Relaxed crystal structures

Pt3Bi4Te2 (P3), relaxed in r2SCAN+rVV10:
{"group": "P3", "cell": {"a": 9.48, "c": 11.605}, "sites": [["Pt", "1a", 0, 0, 0], ["Pt", "1c", "2/3", "1/3", 0.3456], ["Pt", "1b", "1/3", "2/3", 0.6776], ["Pt", "3d", 0.1678, 0.8283, 0.3406], ["Pt", "3d", 0.8289, 0.1635, 0.6722], ["Pt", "3d", 0.4977, 0.4972, 0.0004], ["Bi", "1a", 0, 0, 0.3694], ["Bi", "1c", "2/3", "1/3", 0.7125], ["Bi", "1b", "1/3", "2/3", 0.0443], ["Bi", "3d", 0.9218, 0.344, 0.2152], ["Bi", "3d", 0.5851, 0.6695, 0.5507], ["Bi", "3d", 0.2533, 0.0066, 0.88], ["Bi", "1a", 0, 0, 0.6286], ["Te", "1c", "2/3", "1/3", 0.969], ["Te", "1b", "1/3", "2/3", 0.3025], ["Te", "3d", 0.082, 0.6655, 0.7957], ["Bi", "3d", 0.7503, 0.9961, 0.1291], ["Te", "3d", 0.4119, 0.3266, 0.4644]]}

In2BiTe (P-3m1), relaxed in r2SCAN+rVV10:
{"group": "P-3m1", "cell": {"a": 4.572, "c": 16.433}, "sites": [["In", "2c", 0, 0, 0.0852], ["Bi", "2d", "1/3", "2/3", 0.1527], ["In", "2d", "1/3", "2/3", 0.3264], ["Te", "2d", "1/3", "2/3", 0.5994]]}

Ga2BiTe (P-3m1), relaxed in r2SCAN+rVV10:
{"group": "P-3m1", "cell": {"a": 4.301, "c": 15.542}, "sites": [["Ga", "2c", 0, 0, 0.0785], ["Bi", "2d", "1/3", "2/3", 0.1437], ["Ga", "2d", "1/3", "2/3", 0.3166], ["Te", "2d", "1/3", "2/3", 0.6095]]}

BiPd2Te2 (P63/mmc), relaxed in r2SCAN+rVV10:
{"group": "P6_3/mmc", "cell": {"a": 4.19, "c": 15.664}, "sites": [["Bi", "2c", "1/3", "2/3", 0.25], ["Pd", "4e", 0, 0, 0.1571], ["Te", "4f", "1/3", "2/3", 0.5794]]}

PdTe2 (P-3m1), relaxed in r2SCAN+rVV10:
{"group": "P-3m1", "cell": {"a": 4.052, "c": 5.161}, "sites": [["Pd", "1a", 0, 0, 0], ["Te", "2d", "1/3", "2/3", 0.2658]]}
